Relaxed structures: P42/mnm IrO2(100) on Pmc21 AlGaN2(100) [wurtzite (11-20)]

6 cells of IrO2(100) on 3 of AlGaN2(100), with [01-1] along [010]; the film is strained by −0.7% and −1.4% in the plane and +1.4% along its normal. The learned potential PET-MAD placed the film on the substrate, for up to three pairs of terminations. DFT then relaxed up to 6 Å on each side of the interface, with the rest of the substrate held and the rest of the film rigid, and the same atoms of each slab alone.

The interface (36 Al, 36 Ga, 36 Ir, 72 N and 72 O atoms), relaxed in r2SCAN+rVV10:
252
Lattice="0 5.4351 0 -15.2632 0 0 0 0 44.8" pbc="T T F"
N -14.648 0.947 6.558
N -9.56 0.947 6.558
N -4.472 0.947 6.558
N -12.105 4.485 6.558
N -7.017 4.485 6.558
N -1.93 4.485 6.558
Ga -12.839 0.736 6.738
Ga -7.752 0.736 6.738
Ga -2.664 0.736 6.738
Ga -10.296 4.695 6.737
Ga -5.208 4.695 6.737
Ga -0.12 4.695 6.737
Al -15.259 1.836 8.066
N -12.06 1.845 8.09
Al -10.171 1.836 8.066
N -6.972 1.845 8.09
Al -5.084 1.836 8.066
N -1.884 1.845 8.09
N -14.607 3.588 8.091
Al -12.718 3.597 8.064
N -9.519 3.588 8.091
Al -7.631 3.597 8.064
N -4.431 3.588 8.091
Al -2.543 3.597 8.064
Ga -12.723 0.906 9.691
Ga -7.635 0.906 9.691
Ga -2.547 0.906 9.691
N -14.685 0.953 9.668
N -9.597 0.953 9.668
N -4.509 0.953 9.668
N -12.142 4.481 9.667
Ga -10.18 4.528 9.691
N -7.054 4.481 9.667
Ga -5.092 4.528 9.691
N -1.966 4.481 9.667
Ga -0.004 4.528 9.691
N -12.069 1.85 11.241
Al -10.177 1.818 11.242
N -6.981 1.85 11.241
Al -5.09 1.818 11.242
N -1.894 1.85 11.241
Al -0.002 1.818 11.242
N -14.614 3.585 11.241
Al -12.722 3.617 11.242
N -9.526 3.585 11.241
Al -7.634 3.617 11.242
N -4.438 3.585 11.241
Al -2.546 3.617 11.242
N -14.683 0.944 12.81
Ga -12.722 0.915 12.81
N -9.595 0.944 12.81
Ga -7.634 0.915 12.81
N -4.507 0.944 12.81
Ga -2.546 0.915 12.81
N -12.139 4.491 12.81
Ga -10.178 4.52 12.81
N -7.051 4.491 12.81
Ga -5.09 4.52 12.81
N -1.963 4.491 12.81
Ga -0.002 4.52 12.81
Al -10.176 1.816 14.381
Al -5.088 1.816 14.381
Al 0 1.816 14.381
N -12.064 1.854 14.381
N -6.976 1.854 14.381
N -1.889 1.854 14.381
N -14.608 3.581 14.381
Al -12.72 3.619 14.381
N -9.52 3.581 14.381
Al -7.632 3.619 14.381
N -4.433 3.581 14.381
Al -2.544 3.619 14.381
N -14.683 0.944 15.951
Ga -12.722 0.915 15.951
N -9.595 0.944 15.951
Ga -7.634 0.915 15.951
N -4.507 0.944 15.951
Ga -2.546 0.915 15.951
N -12.139 4.491 15.951
Ga -10.178 4.52 15.951
N -7.051 4.491 15.951
Ga -5.09 4.52 15.951
N -1.963 4.491 15.951
Ga -0.002 4.52 15.951
Al -10.176 1.816 17.522
Al -5.088 1.816 17.522
Al 0 1.816 17.522
N -12.064 1.854 17.522
N -6.976 1.854 17.522
N -1.889 1.854 17.522
N -14.608 3.581 17.522
Al -12.72 3.619 17.522
N -9.52 3.581 17.522
Al -7.632 3.619 17.522
N -4.433 3.581 17.522
Al -2.544 3.619 17.522
N -14.671 0.89 19.038
Ga -12.71 0.881 19.089
Ga -2.55 0.904 19.083
N -9.582 0.969 19.098
Ga -7.628 0.965 19.124
N -4.508 0.955 19.098
Ga -15.251 4.48 19.104
N -12.127 4.462 19.096
Ga -10.168 4.541 19.099
N -7.053 4.538 19.091
Ga -5.1 4.534 19.087
N -1.952 4.489 19.071
Al -15.252 1.717 20.597
N -14.594 3.468 20.643
Al -12.702 3.529 20.644
Al -2.534 3.6 20.606
N -12.039 1.767 20.681
N -1.89 1.827 20.678
Al -10.155 1.87 20.654
Al -5.105 1.857 20.653
N -6.983 1.968 20.692
N -4.426 3.612 20.674
N -9.532 3.658 20.703
Al -7.648 3.738 20.698
N -14.601 0.715 22.033
N -1.883 4.51 22.109
Ga -2.611 0.848 22.204
N -4.529 0.959 22.209
N -9.571 1.058 22.238
N -12.135 4.324 22.237
Ga -5.146 4.572 22.218
N -7.066 4.707 22.228
Ga -12.662 0.747 22.253
Ga -7.623 1.153 22.348
Ga -15.192 4.334 22.281
Ga -10.195 4.63 22.288
Al -15.122 1.541 23.535
N -1.732 1.868 23.618
N -4.309 3.471 23.625
Al -2.429 3.595 23.56
Al -10.202 1.98 23.71
Al -5.136 1.762 23.835
N -14.588 3.269 23.832
Al -12.763 3.321 23.759
N -12.038 1.576 23.906
N -6.972 2.293 23.896
N -9.497 3.845 23.864
Al -7.627 4.054 23.914
O -14.533 0.594 24.939
O -1.89 2.014 25.142
O -4.443 3.875 25.07
O -11.99 4.116 25.082
O -7.028 5.372 25.055
O -9.585 1.808 25.316
Ir -5.102 0.207 25.742
Ir -12.657 0.413 25.732
Ir -7.673 1.77 25.805
Ir -10.179 3.74 25.838
Ir -15.245 2.229 25.874
Ir -2.563 3.9 25.914
O -3.276 0.151 26.54
O -10.879 0.053 26.6
O -5.873 1.773 26.613
O -13.405 2.045 26.575
O -8.364 3.504 26.611
O -0.755 3.865 26.63
O -0.713 1.071 27.317
O -3.367 2.735 27.341
O -13.435 4.702 27.269
O -8.398 0.863 27.379
O -10.915 2.805 27.398
O -5.889 4.445 27.354
Ir -10.217 1.074 28.119
Ir -2.568 1.108 28.089
Ir -5.171 2.819 28.101
Ir -12.732 2.989 28.106
Ir -7.683 4.62 28.113
Ir -15.248 4.827 28.099
O -4.361 1.201 28.932
O -12.015 1.311 28.946
O -14.535 3.156 28.937
O -9.48 4.86 28.945
O -1.792 4.915 28.942
O -6.939 3.006 28.958
O -14.512 0.417 29.545
O -1.818 2.186 29.536
O -4.385 3.94 29.533
O -6.931 0.311 29.55
O -9.475 2.148 29.574
O -11.999 4.012 29.567
Ir -12.754 0.198 30.393
Ir -5.131 0.15 30.378
Ir -7.683 1.961 30.395
Ir -0.034 2.014 30.377
Ir -10.22 3.797 30.394
Ir -2.582 3.803 30.373
O -13.531 1.788 31.248
O -5.899 1.788 31.248
O -8.443 3.6 31.248
O -0.812 3.6 31.248
O -10.987 5.412 31.248
O -3.356 5.412 31.248
O -8.443 0.885 31.793
O -0.811 0.885 31.793
O -10.987 2.697 31.793
O -3.355 2.697 31.793
O -13.531 4.508 31.793
O -5.899 4.508 31.793
Ir -10.216 1.087 32.654
Ir -2.585 1.087 32.654
Ir -12.76 2.899 32.654
Ir -5.129 2.899 32.654
Ir -7.672 4.71 32.654
Ir -0.041 4.71 32.654
O -11.992 1.282 33.522
O -4.36 1.282 33.522
O -14.536 3.094 33.522
O -6.904 3.094 33.522
O -9.448 4.906 33.522
O -1.816 4.906 33.522
O -14.538 0.376 34.074
O -6.906 0.376 34.074
O -9.45 2.188 34.074
O -1.818 2.188 34.074
O -11.994 3.999 34.074
O -4.362 3.999 34.074
Ir -12.757 0.19 34.941
Ir -5.125 0.19 34.941
Ir -7.669 2.002 34.941
Ir -0.037 2.002 34.941
Ir -10.213 3.813 34.941
Ir -2.581 3.813 34.941
O -10.961 0.024 35.776
O -3.329 0.024 35.776
O -13.505 1.836 35.776
O -5.873 1.836 35.776
O -8.417 3.647 35.776
O -0.786 3.647 35.776
O -8.433 0.915 36.36
O -0.802 0.915 36.36
O -10.977 2.727 36.36
O -3.346 2.727 36.36
O -13.521 4.538 36.36
O -5.89 4.538 36.36
Ir -10.242 1.066 37.22
Ir -2.611 1.066 37.22
Ir -12.786 2.877 37.22
Ir -5.155 2.877 37.22
Ir -7.699 4.689 37.22
Ir -0.067 4.689 37.22
O -11.82 1.539 38.238
O -4.189 1.539 38.238
O -14.364 3.351 38.238
O -6.733 3.351 38.238
O -9.277 5.162 38.238
O -1.645 5.162 38.238

The strained slab of P42/mnm IrO2(100) alone (36 Ir and 72 O atoms), relaxed in r2SCAN+rVV10:
108
Lattice="0 5.4351 0 -15.2632 0 0 0 0 26.88" pbc="T T F"
O -14.447 0.504 6.838
O -6.816 0.504 6.839
O -9.36 2.316 6.838
O -1.728 2.316 6.838
O -11.904 4.127 6.838
O -4.272 4.128 6.839
Ir -12.768 0.172 7.754
Ir -5.137 0.172 7.755
Ir -7.681 1.984 7.754
Ir -0.048 1.984 7.754
Ir -10.225 3.796 7.753
Ir -2.592 3.796 7.754
O -10.942 0.045 8.567
O -3.311 0.045 8.567
O -13.486 1.857 8.567
O -5.855 1.857 8.567
O -8.399 3.668 8.567
O -0.766 3.668 8.567
O -8.382 0.97 9.239
O -0.75 0.97 9.238
O -10.926 2.783 9.238
O -3.293 2.782 9.239
O -13.469 4.593 9.238
O -5.838 4.593 9.239
Ir -10.204 1.102 10.02
Ir -2.572 1.101 10.02
Ir -12.748 2.913 10.021
Ir -5.116 2.913 10.021
Ir -7.66 4.725 10.021
Ir -0.028 4.725 10.02
O -11.988 1.285 10.876
O -4.356 1.285 10.876
O -14.532 3.097 10.876
O -6.9 3.097 10.876
O -9.445 4.909 10.876
O -1.812 4.908 10.876
O -14.527 0.385 11.46
O -6.896 0.384 11.46
O -9.439 2.196 11.46
O -1.808 2.196 11.46
O -11.983 4.008 11.46
O -4.352 4.008 11.46
Ir -12.748 0.193 12.308
Ir -5.117 0.193 12.308
Ir -7.66 2.005 12.308
Ir -0.029 2.005 12.308
Ir -10.204 3.816 12.308
Ir -2.573 3.816 12.308
O -13.519 1.806 13.169
O -5.887 1.806 13.169
O -8.431 3.618 13.169
O -0.799 3.618 13.169
O -10.975 5.43 13.169
O -3.343 5.43 13.169
O -8.431 0.903 13.714
O -0.799 0.903 13.714
O -10.975 2.714 13.714
O -3.343 2.714 13.714
O -13.519 4.526 13.714
O -5.887 4.526 13.714
Ir -10.204 1.105 14.575
Ir -2.572 1.105 14.575
Ir -12.748 2.916 14.575
Ir -5.116 2.916 14.575
Ir -7.66 4.728 14.575
Ir -0.029 4.728 14.575
O -11.979 1.3 15.443
O -4.348 1.3 15.443
O -14.523 3.112 15.443
O -6.892 3.112 15.443
O -9.435 4.923 15.443
O -1.804 4.923 15.443
O -14.525 0.394 15.995
O -6.894 0.394 15.995
O -9.438 2.205 15.995
O -1.806 2.205 15.995
O -11.982 4.017 15.995
O -4.35 4.017 15.995
Ir -12.745 0.208 16.861
Ir -5.113 0.208 16.861
Ir -7.657 2.019 16.861
Ir -0.025 2.019 16.861
Ir -10.201 3.831 16.861
Ir -2.569 3.831 16.861
O -10.949 0.042 17.697
O -3.317 0.042 17.697
O -13.493 1.853 17.697
O -5.861 1.853 17.697
O -8.405 3.665 17.697
O -0.773 3.665 17.697
O -8.421 0.933 18.28
O -0.789 0.933 18.28
O -10.965 2.744 18.28
O -3.333 2.744 18.28
O -13.509 4.556 18.28
O -5.877 4.556 18.28
Ir -10.23 1.083 19.141
Ir -2.599 1.083 19.141
Ir -12.774 2.895 19.141
Ir -5.142 2.895 19.141
Ir -7.686 4.707 19.141
Ir -0.055 4.707 19.141
O -11.808 1.557 20.159
O -4.177 1.557 20.159
O -14.352 3.368 20.159
O -6.721 3.368 20.159
O -9.264 5.18 20.159
O -1.633 5.18 20.159

The interface (36 Al, 36 Ga, 36 Ir, 72 N and 72 O atoms), relaxed in r2SCAN+rVV10:
252
Lattice="0 5.4351 0 -15.2632 0 0 0 0 44.8" pbc="T T F"
N -12.029 1.844 6.529
N -6.941 1.844 6.529
N -1.853 1.844 6.529
N -14.574 3.591 6.53
N -9.486 3.591 6.53
N -4.398 3.591 6.53
Al -10.269 1.993 6.741
Al -5.181 1.993 6.741
Al -0.094 1.993 6.741
Al -12.814 3.441 6.745
Al -7.726 3.441 6.745
Al -2.639 3.441 6.745
Ga -12.71 0.9 8.046
Ga -7.622 0.9 8.046
Ga -2.534 0.9 8.046
Ga -15.253 4.534 8.047
Ga -10.166 4.534 8.047
Ga -5.078 4.534 8.047
N -14.666 0.937 8.098
N -9.578 0.937 8.098
N -4.49 0.937 8.098
N -12.123 4.497 8.099
N -7.035 4.497 8.099
N -1.947 4.497 8.099
Al -15.261 1.819 9.688
N -12.069 1.841 9.664
Al -10.173 1.819 9.688
N -6.981 1.841 9.664
Al -5.085 1.819 9.688
N -1.893 1.841 9.664
N -14.613 3.593 9.663
Al -12.718 3.615 9.689
N -9.526 3.593 9.663
Al -7.63 3.615 9.689
N -4.438 3.593 9.663
Al -2.542 3.615 9.689
N -14.675 0.94 11.241
Ga -12.716 0.913 11.238
N -9.587 0.94 11.241
Ga -7.629 0.913 11.238
N -4.5 0.94 11.241
Ga -2.541 0.913 11.238
Ga -15.26 4.521 11.238
N -12.131 4.494 11.241
Ga -10.172 4.521 11.238
N -7.043 4.494 11.241
Ga -5.084 4.521 11.238
N -1.956 4.494 11.241
Al -10.176 1.816 12.806
Al -5.088 1.816 12.806
Al 0 1.816 12.806
N -12.064 1.854 12.806
N -6.976 1.854 12.806
N -1.889 1.854 12.806
N -14.608 3.581 12.806
Al -12.72 3.619 12.806
N -9.52 3.581 12.806
Al -7.632 3.619 12.806
N -4.433 3.581 12.806
Al -2.544 3.619 12.806
N -14.683 0.944 14.377
Ga -12.722 0.915 14.377
N -9.595 0.944 14.377
Ga -7.634 0.915 14.377
N -4.507 0.944 14.377
Ga -2.546 0.915 14.377
N -12.139 4.491 14.377
Ga -10.178 4.52 14.377
N -7.051 4.491 14.377
Ga -5.09 4.52 14.377
N -1.963 4.491 14.377
Ga -0.002 4.52 14.377
Al -10.176 1.816 15.948
Al -5.088 1.816 15.948
Al 0 1.816 15.948
N -12.064 1.854 15.948
N -6.976 1.854 15.948
N -1.889 1.854 15.948
N -14.608 3.581 15.948
Al -12.72 3.619 15.948
N -9.52 3.581 15.948
Al -7.632 3.619 15.948
N -4.433 3.581 15.948
Al -2.544 3.619 15.948
N -14.683 0.944 17.518
Ga -12.722 0.915 17.518
N -9.595 0.944 17.518
Ga -7.634 0.915 17.518
N -4.507 0.944 17.518
Ga -2.546 0.915 17.518
N -12.139 4.491 17.518
Ga -10.178 4.52 17.518
N -7.051 4.491 17.518
Ga -5.09 4.52 17.518
N -1.963 4.491 17.518
Ga -0.002 4.52 17.518
N -12.068 1.821 19.087
Al -10.176 1.777 19.099
Al -5.082 1.828 19.091
Al -0.011 1.838 19.081
N -6.972 1.85 19.082
N -1.9 1.892 19.086
N -9.515 3.54 19.058
N -14.611 3.599 19.076
Al -12.719 3.591 19.085
Al -7.625 3.615 19.091
N -4.445 3.604 19.104
Al -2.557 3.661 19.11
Ga -12.734 0.838 20.618
N -9.594 0.843 20.646
Ga -7.646 0.91 20.632
Ga -10.183 4.428 20.622
Ga -0.03 4.576 20.596
N -14.693 0.987 20.664
N -4.502 0.97 20.679
Ga -2.543 1.013 20.687
N -12.14 4.412 20.683
N -7.048 4.505 20.677
Ga -5.091 4.548 20.681
N -1.982 4.588 20.674
N -9.512 3.382 22.129
N -14.615 3.661 22.147
N -12.043 1.713 22.182
N -6.974 1.903 22.166
Al -5.107 1.865 22.211
Al -0.02 1.939 22.23
N -1.892 2.045 22.22
Al -12.753 3.456 22.242
Al -7.665 3.624 22.232
N -4.435 3.616 22.243
Al -10.18 1.625 22.274
Al -2.56 3.799 22.313
Ga 0 4.781 23.526
Ga -12.697 0.636 23.613
Ga -10.327 4.283 23.565
N -14.591 1.136 23.742
Ga -7.745 1.064 23.693
N -6.985 4.632 23.725
N -9.607 0.6 23.786
N -4.474 0.878 23.755
N -1.915 4.9 23.767
Ga -2.511 1.26 23.861
N -12.213 4.201 23.853
Ga -5.021 4.386 23.936
O -5.007 1.372 25.023
O -2.442 2.711 25.101
O -9.998 3.15 25.07
O -7.381 4.707 25.193
O -12.428 1.244 25.294
O -14.93 4.521 25.324
Ir -11.86 3.046 25.838
Ir -4.296 2.998 25.82
Ir -1.618 4.496 25.833
Ir -14.351 0.986 25.882
Ir -6.803 1.142 25.908
Ir -9.301 4.854 25.867
O -0.949 0.805 26.594
O -13.684 2.744 26.644
O -6.105 2.836 26.618
O -3.453 4.534 26.642
O -11.121 4.703 26.646
O -8.558 1.042 26.707
O -5.963 0.012 27.396
O -13.669 0.053 27.44
O -3.45 1.744 27.366
O -11.147 1.947 27.369
O -0.938 3.584 27.412
O -8.613 3.741 27.365
Ir -4.165 0.113 28.144
Ir -1.647 1.896 28.127
Ir -9.323 2.056 28.147
Ir -14.371 3.764 28.149
Ir -6.76 3.81 28.142
Ir -11.84 0.226 28.151
O -2.386 0.284 28.984
O -10.047 0.4 28.991
O -15.113 2.117 28.971
O -7.523 2.174 28.984
O -4.959 3.913 28.972
O -12.573 3.989 28.982
O -4.941 1.211 29.582
O -12.588 1.26 29.604
O -2.393 3.011 29.58
O -10.064 3.097 29.587
O -15.116 4.843 29.605
O -7.501 4.881 29.588
Ir -14.369 1.056 30.428
Ir -6.741 1.065 30.418
Ir -11.831 2.886 30.43
Ir -4.191 2.852 30.418
Ir -9.287 4.703 30.424
Ir -1.642 4.663 30.426
O -8.512 0.861 31.286
O -0.88 0.861 31.286
O -13.599 2.672 31.286
O -5.968 2.672 31.286
O -11.056 4.484 31.286
O -3.424 4.484 31.286
O -11.056 1.769 31.831
O -3.424 1.769 31.831
O -8.512 3.58 31.831
O -0.88 3.58 31.831
O -13.6 5.392 31.831
O -5.968 5.392 31.831
Ir -11.826 0.159 32.693
Ir -4.195 0.159 32.693
Ir -9.283 1.971 32.693
Ir -1.651 1.971 32.693
Ir -14.37 3.782 32.693
Ir -6.739 3.782 32.693
O -10.051 0.354 33.56
O -2.419 0.354 33.56
O -15.139 2.166 33.56
O -7.507 2.166 33.56
O -12.595 3.978 33.56
O -4.963 3.978 33.56
O -12.593 1.26 34.113
O -4.961 1.26 34.113
O -10.049 3.071 34.113
O -2.417 3.071 34.113
O -15.136 4.883 34.113
O -7.505 4.883 34.113
Ir -14.374 1.074 34.979
Ir -6.742 1.074 34.979
Ir -11.83 2.885 34.979
Ir -4.198 2.885 34.979
Ir -9.286 4.697 34.979
Ir -1.654 4.697 34.979
O -8.538 0.908 35.815
O -0.906 0.908 35.815
O -13.625 2.719 35.815
O -5.994 2.719 35.815
O -11.082 4.531 35.815
O -3.45 4.531 35.815
O -11.065 1.799 36.398
O -3.434 1.799 36.398
O -8.521 3.61 36.398
O -0.89 3.61 36.398
O -13.609 5.422 36.398
O -5.978 5.422 36.398
Ir -11.8 0.138 37.258
Ir -4.169 0.138 37.258
Ir -9.256 1.949 37.258
Ir -1.625 1.949 37.258
Ir -14.344 3.761 37.258
Ir -6.713 3.761 37.258
O -10.222 0.611 38.277
O -2.591 0.611 38.277
O -7.678 2.423 38.277
O -0.047 2.423 38.277
O -12.766 4.234 38.277
O -5.134 4.234 38.277
